Relaxed point defects in Zr2TaC3 (I4/mmm)

Each is one defect in a periodic cell, named by the atoms that it adds and removes. Nearby atoms may have rearranged, and its site needn't be the most stable one. Unless it was free, the lattice is the bulk crystal's, which may come from another functional.

As in place of one C atom (AsC26Ta9Zr18), relaxed in r2SCAN:
54
Lattice="-4.9064 -4.9064 -6.9181 -4.9064 4.9064 -6.9181 4.9064 4.9064 -6.9181" pbc="T T T"
Zr -4.906 1.633 -16.132
Zr -1.636 1.636 -16.129
C -3.262 3.262 -16.077
Zr -1.633 4.906 -16.132
C -4.906 1.615 -13.836
C -1.614 1.614 -13.836
Ta -3.124 3.124 -13.836
C -1.615 4.906 -13.836
C -6.539 0 -11.598
C -3.274 0 -11.598
C 0 0 -11.618
C -3.262 3.262 -11.595
C 0 3.274 -11.598
C 0 6.539 -11.598
Zr -4.906 1.633 -11.541
Zr -1.636 1.636 -11.544
Zr -1.633 4.906 -11.541
Zr 0 0 -9.388
Zr -3.271 -3.271 -9.211
C -4.906 -1.632 -9.156
C -1.644 -1.644 -9.159
Zr -3.274 0 -9.213
C -4.906 1.632 -9.156
C -1.644 1.644 -9.159
C 1.644 1.644 -9.159
Zr -3.271 3.271 -9.211
Zr 0 3.274 -9.213
Zr 3.271 3.271 -9.211
C -1.632 4.906 -9.156
C 1.632 4.906 -9.156
C -3.293 -3.293 -6.918
Ta -1.782 -1.782 -6.918
Ta -4.906 -1.613 -6.918
C -3.292 0 -6.918
As 0 0 -6.918
Ta -4.906 1.613 -6.918
Ta -1.782 1.782 -6.918
Ta 1.782 1.782 -6.918
C -3.293 3.293 -6.918
C 0 3.292 -6.918
C 3.293 3.293 -6.918
Ta -1.613 4.906 -6.918
Ta 1.613 4.906 -6.918
C -1.644 -1.644 -4.677
C -1.644 1.644 -4.677
C 1.644 1.644 -4.677
Zr -3.271 -3.271 -4.625
Zr -3.274 0 -4.623
Zr -3.271 3.271 -4.625
Zr 0 3.274 -4.623
Zr 3.271 3.271 -4.625
Zr 0 0 -4.448
C 0 0 -2.218
Ta 0 0 0
